Relaxed structures from a DFT study of an adlayer of SiF on Mo(111)

They can include metastable forms and reference structures, such as a clean host or a free molecule. Learned potentials proposed many of the starting structures, and made any amorphous part.

A slab (F14Mo84Si14), relaxed in rev-vdW-DF2 with the first 42 atoms held:
112
Lattice="11.7814 0 0 -5.8907 10.203 0 0 0 27.5" pbc="T T F"
Mo 9.257 0.486 6
Mo 1.683 1.943 6
Mo 5.891 3.401 6
Mo -1.683 4.859 6
Mo 2.525 6.316 6
Mo 6.732 7.774 6
Mo -0.841 9.231 6
Mo 6.732 0.972 6.909
Mo -0.841 2.429 6.909
Mo 3.366 3.887 6.909
Mo 7.574 5.344 6.909
Mo 0 6.802 6.909
Mo 4.208 8.26 6.909
Mo -3.366 9.717 6.909
Mo 0 0 7.818
Mo 4.208 1.458 7.818
Mo 8.415 2.915 7.818
Mo 0.842 4.373 7.818
Mo 5.049 5.83 7.818
Mo -2.525 7.288 7.818
Mo 1.683 8.745 7.818
Mo 9.257 0.486 8.727
Mo 1.683 1.943 8.727
Mo 5.891 3.401 8.727
Mo -1.683 4.859 8.727
Mo 2.525 6.316 8.727
Mo 6.732 7.774 8.727
Mo -0.841 9.231 8.727
Mo 6.732 0.972 9.636
Mo -0.841 2.429 9.636
Mo 3.366 3.887 9.636
Mo 7.574 5.344 9.636
Mo 0 6.802 9.636
Mo 4.208 8.26 9.636
Mo -3.366 9.717 9.636
Mo 0 0 10.545
Mo 4.208 1.458 10.545
Mo 8.415 2.915 10.545
Mo 0.842 4.373 10.545
Mo 5.049 5.83 10.545
Mo -2.525 7.288 10.545
Mo 1.683 8.745 10.545
Mo 9.253 0.478 11.486
Mo 1.683 1.947 11.472
Mo 5.894 3.402 11.478
Mo -1.681 4.848 11.451
Mo 2.537 6.316 11.473
Mo 6.724 7.78 11.463
Mo -0.839 9.244 11.458
Mo 0.005 6.806 12.332
Mo 6.745 0.958 12.362
Mo -0.837 2.422 12.382
Mo 3.364 3.889 12.374
Mo 7.571 5.343 12.367
Mo 4.213 8.246 12.379
Mo -3.374 9.73 12.382
Mo -2.54 7.301 13.225
Mo 11.762 0.003 13.299
Mo 4.207 1.479 13.291
Mo 8.415 2.897 13.286
Mo 0.851 4.373 13.291
Mo 5.072 5.819 13.325
Mo 1.686 8.726 13.322
Mo -1.686 4.857 14.077
Mo 2.517 6.309 14.137
Mo -0.842 9.257 14.141
Mo 9.267 0.463 14.191
Mo 1.685 1.964 14.173
Mo 5.88 3.383 14.17
Mo 6.727 7.782 14.162
Mo -0.098 6.79 15.034
Mo 6.763 0.928 15.065
Mo 7.66 5.357 15.137
Mo -3.385 9.74 15.056
Mo -0.83 2.493 15.163
Mo 3.379 3.949 15.169
Mo 4.181 8.214 15.156
Mo 8.403 2.894 15.88
Mo 5.192 5.732 15.948
Mo -2.528 7.325 15.91
Mo 11.707 0.04 16.035
Mo 0.862 4.461 15.953
Mo 1.669 8.573 15.978
Mo 4.237 1.503 16.059
Si 1.715 1.813 16.696
Si -1.718 4.848 16.668
Si 6.848 7.96 16.697
Si -1.061 9.301 16.681
Si 2.854 6.298 16.821
Si 9.943 1.562 17.373
Si 6.504 1.988 17.355
Si 4.608 3.62 17.415
Si 6.939 4.378 17.376
Si 0.595 6.499 17.392
Si 3.618 9.457 17.367
F 1.316 3.049 17.795
F 5.942 7.064 17.813
F 0.223 9.206 17.796
Si 3.405 0.582 18.212
Si -2.879 8.278 18.151
Si -4.783 10.032 18.202
F -1.72 4.796 18.293
F 3.372 6.24 18.378
F 10.438 2.029 18.839
F 6.713 1.437 18.854
F 4.043 3.704 18.918
F 7.298 4.904 18.851
F 0.17 6.761 18.909
F 3.892 8.885 18.854
F 3.856 0.918 19.71
F -2.75 7.741 19.651
F -5.322 10.035 19.705

A slab (F15Mo84Si15), relaxed in rev-vdW-DF2 with the first 42 atoms held:
114
Lattice="11.7814 0 0 -5.8907 10.203 0 0 0 27.5" pbc="T T F"
Mo 9.257 0.486 6
Mo 1.683 1.943 6
Mo 5.891 3.401 6
Mo -1.683 4.859 6
Mo 2.525 6.316 6
Mo 6.732 7.774 6
Mo -0.841 9.231 6
Mo 6.732 0.972 6.909
Mo -0.841 2.429 6.909
Mo 3.366 3.887 6.909
Mo 7.574 5.344 6.909
Mo 0 6.802 6.909
Mo 4.208 8.26 6.909
Mo -3.366 9.717 6.909
Mo 0 0 7.818
Mo 4.208 1.458 7.818
Mo 8.415 2.915 7.818
Mo 0.842 4.373 7.818
Mo 5.049 5.83 7.818
Mo -2.525 7.288 7.818
Mo 1.683 8.745 7.818
Mo 9.257 0.486 8.727
Mo 1.683 1.943 8.727
Mo 5.891 3.401 8.727
Mo -1.683 4.859 8.727
Mo 2.525 6.316 8.727
Mo 6.732 7.774 8.727
Mo -0.841 9.231 8.727
Mo 6.732 0.972 9.636
Mo -0.841 2.429 9.636
Mo 3.366 3.887 9.636
Mo 7.574 5.344 9.636
Mo 0 6.802 9.636
Mo 4.208 8.26 9.636
Mo -3.366 9.717 9.636
Mo 0 0 10.545
Mo 4.208 1.458 10.545
Mo 8.415 2.915 10.545
Mo 0.842 4.373 10.545
Mo 5.049 5.83 10.545
Mo -2.525 7.288 10.545
Mo 1.683 8.745 10.545
Mo 2.531 6.319 11.447
Mo 9.25 0.494 11.487
Mo 1.676 1.943 11.468
Mo 5.901 3.4 11.486
Mo -1.694 4.848 11.472
Mo 6.746 7.769 11.469
Mo -0.836 9.247 11.471
Mo -0.002 6.803 12.339
Mo 6.729 0.976 12.397
Mo -0.842 2.438 12.372
Mo 3.359 3.878 12.362
Mo 7.579 5.337 12.385
Mo 4.228 8.251 12.353
Mo -3.369 9.722 12.385
Mo 4.199 1.484 13.291
Mo 8.398 2.898 13.341
Mo 0.823 4.375 13.276
Mo 5.085 5.807 13.296
Mo -2.497 7.289 13.273
Mo 1.703 8.771 13.289
Mo 5.877 10.202 13.275
Mo 2.534 6.308 14.052
Mo 9.281 0.486 14.184
Mo 1.665 1.956 14.165
Mo 5.87 3.393 14.191
Mo -1.697 4.859 14.154
Mo 6.765 7.765 14.163
Mo -0.852 9.245 14.162
Mo 0.102 6.847 15.024
Mo -0.853 2.47 15.118
Mo 3.296 3.968 15.104
Mo 4.196 8.196 15.059
Mo -3.351 9.71 15.053
Mo 6.68 0.917 15.158
Mo 7.665 5.364 15.16
Mo 0.718 4.449 15.939
Mo 5.088 5.799 15.899
Mo 1.764 8.758 15.9
Mo 8.311 2.787 16.029
Mo 5.881 10.192 16.027
Mo 4.16 1.552 16.08
Mo -2.377 7.207 16.057
Si 2.552 6.268 16.591
Si 1.695 1.791 16.702
Si 6.968 7.895 16.689
Si -1.078 9.339 16.706
Si -1.945 4.546 16.915
Si 3.966 9.205 17.349
Si 8.085 0.564 17.406
Si 10.229 1.538 17.362
Si 6.136 2.224 17.444
Si 4.368 3.839 17.371
Si 6.81 4.476 17.355
Si -0.407 6.245 17.4
F 1.256 3.031 17.776
F 5.921 7.073 17.754
F 0.128 8.999 17.843
Si 3.38 0.589 18.243
F 2.6 6.383 18.212
Si -2.873 8.3 18.212
Si -4.764 9.963 18.2
F -2.068 4.402 18.554
F 7.103 4.996 18.846
F 4.085 8.658 18.848
F 10.666 1.907 18.865
F 3.787 3.944 18.862
F -0.078 6.56 18.928
F 7.822 0.343 18.987
F 6.081 2.01 19.048
F -2.747 7.781 19.718
F -5.327 9.934 19.696
F 3.702 0.98 19.759

A slab (F15Mo84Si15), relaxed in rev-vdW-DF2 with the first 42 atoms held:
114
Lattice="11.7814 0 0 -5.8907 10.203 0 0 0 27.5" pbc="T T F"
Mo 9.257 0.486 6
Mo 1.683 1.943 6
Mo 5.891 3.401 6
Mo -1.683 4.859 6
Mo 2.525 6.316 6
Mo 6.732 7.774 6
Mo -0.841 9.231 6
Mo 6.732 0.972 6.909
Mo -0.841 2.429 6.909
Mo 3.366 3.887 6.909
Mo 7.574 5.344 6.909
Mo 0 6.802 6.909
Mo 4.208 8.26 6.909
Mo -3.366 9.717 6.909
Mo 0 0 7.818
Mo 4.208 1.458 7.818
Mo 8.415 2.915 7.818
Mo 0.842 4.373 7.818
Mo 5.049 5.83 7.818
Mo -2.525 7.288 7.818
Mo 1.683 8.745 7.818
Mo 9.257 0.486 8.727
Mo 1.683 1.943 8.727
Mo 5.891 3.401 8.727
Mo -1.683 4.859 8.727
Mo 2.525 6.316 8.727
Mo 6.732 7.774 8.727
Mo -0.841 9.231 8.727
Mo 6.732 0.972 9.636
Mo -0.841 2.429 9.636
Mo 3.366 3.887 9.636
Mo 7.574 5.344 9.636
Mo 0 6.802 9.636
Mo 4.208 8.26 9.636
Mo -3.366 9.717 9.636
Mo 0 0 10.545
Mo 4.208 1.458 10.545
Mo 8.415 2.915 10.545
Mo 0.842 4.373 10.545
Mo 5.049 5.83 10.545
Mo -2.525 7.288 10.545
Mo 1.683 8.745 10.545
Mo -1.687 4.853 11.446
Mo 9.255 0.482 11.461
Mo 1.695 1.954 11.468
Mo 5.894 3.411 11.498
Mo 2.545 6.307 11.497
Mo 6.709 7.766 11.473
Mo -0.838 9.242 11.455
Mo -0.837 2.43 12.337
Mo 6.741 0.971 12.363
Mo 3.384 3.89 12.404
Mo 7.557 5.343 12.376
Mo -0.006 6.798 12.351
Mo 4.215 8.255 12.374
Mo -3.382 9.714 12.374
Mo -2.555 7.295 13.216
Mo -0.002 0.015 13.271
Mo 4.229 1.468 13.291
Mo 8.415 2.911 13.29
Mo 0.873 4.392 13.297
Mo 1.687 8.715 13.293
Mo 5.044 5.816 13.399
Mo 9.288 0.487 14.108
Mo 1.706 1.943 14.149
Mo -1.708 4.862 14.069
Mo -0.86 9.243 14.118
Mo 5.905 3.383 14.221
Mo 2.544 6.326 14.192
Mo 6.688 7.769 14.2
Mo -0.763 2.539 15.035
Mo -3.394 9.749 15.047
Mo 6.792 0.904 15.08
Mo 7.612 5.33 15.145
Mo -0.084 6.771 15.088
Mo 3.375 3.885 15.202
Mo 4.186 8.297 15.177
Mo 8.499 2.813 15.946
Mo 0.854 4.447 15.91
Mo -2.578 7.327 15.871
Mo 1.599 8.62 15.893
Mo 11.701 0.125 16.048
Mo 4.292 1.449 16.077
Mo 5.016 5.754 16.139
Si -1.775 4.998 16.64
Si 9.077 0.247 16.73
Si 1.807 1.771 16.681
Si 6.82 7.997 16.722
Si -1.077 9.241 16.665
Si 6.563 1.928 17.376
Si 10.468 2.006 17.407
Si 7.012 4.341 17.368
Si 0.954 6.601 17.359
Si 3.335 7.429 17.384
Si 4.767 3.491 17.479
Si 2.8 5.132 17.454
F 0.21 9.177 17.777
F 1.339 2.844 17.897
F 6.095 7.025 17.916
Si -2.844 8.213 18.132
Si 3.413 0.476 18.242
F -1.578 4.856 18.25
Si -4.813 10.024 18.21
F 2.788 10.113 18.294
F 7.386 4.838 18.848
F 0.346 6.776 18.83
F 6.677 1.447 18.9
F 3.742 7.784 18.894
F -1.067 2.254 18.964
F 2.596 4.849 19.033
F 4.549 3.401 19.08
F -2.778 7.617 19.611
F 3.852 0.804 19.745
F -5.378 9.951 19.704

A slab (F16Mo84Si16), relaxed in rev-vdW-DF2 with the first 42 atoms held:
116
Lattice="11.7814 0 0 -5.8907 10.203 0 0 0 27.5" pbc="T T F"
Mo 9.257 0.486 6
Mo 1.683 1.943 6
Mo 5.891 3.401 6
Mo -1.683 4.859 6
Mo 2.525 6.316 6
Mo 6.732 7.774 6
Mo -0.841 9.231 6
Mo 6.732 0.972 6.909
Mo -0.841 2.429 6.909
Mo 3.366 3.887 6.909
Mo 7.574 5.344 6.909
Mo 0 6.802 6.909
Mo 4.208 8.26 6.909
Mo -3.366 9.717 6.909
Mo 0 0 7.818
Mo 4.208 1.458 7.818
Mo 8.415 2.915 7.818
Mo 0.842 4.373 7.818
Mo 5.049 5.83 7.818
Mo -2.525 7.288 7.818
Mo 1.683 8.745 7.818
Mo 9.257 0.486 8.727
Mo 1.683 1.943 8.727
Mo 5.891 3.401 8.727
Mo -1.683 4.859 8.727
Mo 2.525 6.316 8.727
Mo 6.732 7.774 8.727
Mo -0.841 9.231 8.727
Mo 6.732 0.972 9.636
Mo -0.841 2.429 9.636
Mo 3.366 3.887 9.636
Mo 7.574 5.344 9.636
Mo 0 6.802 9.636
Mo 4.208 8.26 9.636
Mo -3.366 9.717 9.636
Mo 0 0 10.545
Mo 4.208 1.458 10.545
Mo 8.415 2.915 10.545
Mo 0.842 4.373 10.545
Mo 5.049 5.83 10.545
Mo -2.525 7.288 10.545
Mo 1.683 8.745 10.545
Mo 9.257 0.498 11.472
Mo 1.693 1.957 11.463
Mo 5.905 3.394 11.476
Mo -1.694 4.851 11.476
Mo 2.524 6.318 11.475
Mo 6.718 7.777 11.464
Mo -0.835 9.219 11.464
Mo 6.745 0.96 12.359
Mo -0.836 2.444 12.359
Mo 3.393 3.871 12.376
Mo 7.56 5.341 12.358
Mo -0.028 6.785 12.375
Mo 4.21 8.29 12.376
Mo -3.364 9.716 12.377
Mo 0.009 0.045 13.262
Mo 4.241 1.427 13.265
Mo 0.864 4.391 13.296
Mo 5.023 5.835 13.298
Mo -2.567 7.274 13.265
Mo 1.689 8.72 13.299
Mo 8.419 2.911 13.352
Mo 2.523 6.318 14.135
Mo 9.298 0.54 14.169
Mo 1.717 1.943 14.155
Mo 5.918 3.341 14.166
Mo -1.751 4.864 14.17
Mo 6.718 7.803 14.155
Mo -0.861 9.203 14.161
Mo 6.85 0.869 15.057
Mo -0.8 2.587 15.057
Mo 3.442 3.854 15.131
Mo 7.421 5.299 15.055
Mo -0.06 6.757 15.127
Mo 4.203 8.338 15.127
Mo -3.368 9.718 15.052
Mo 0.986 4.403 15.907
Mo 4.955 5.943 15.91
Mo 1.637 8.615 15.906
Mo -0.059 0.127 16.047
Mo 4.349 1.453 16.044
Mo -2.606 7.168 16.047
Mo 8.413 2.918 16.399
Si 1.888 1.758 16.68
Si 6.792 8.049 16.682
Si -1.118 9.148 16.687
Si 9.144 0.113 16.792
Si 5.632 3.687 16.785
Si -1.301 4.949 16.786
Si 6.448 1.482 17.4
Si 10.636 1.926 17.398
Si 3.045 5.02 17.37
Si 8.165 5.33 17.401
Si 1.141 6.522 17.368
Si 3.39 7.419 17.37
F 1.327 2.881 17.836
F 6.096 6.991 17.828
F 0.144 9.073 17.833
Si 3.466 0.598 18.201
Si -2.915 8.354 18.208
Si -4.778 9.99 18.214
F 8.838 0.03 18.434
F 5.701 3.996 18.427
F -1.066 4.725 18.425
Si 8.413 2.905 18.656
F 3.15 4.471 18.877
F 0.612 6.702 18.876
F 3.814 7.787 18.876
F 6.515 1.192 19.004
F -0.926 2.134 19.001
F 7.873 5.425 19.003
F 3.789 1.057 19.703
F -2.648 7.856 19.709
F -5.341 10.046 19.715
F 8.411 2.91 20.219
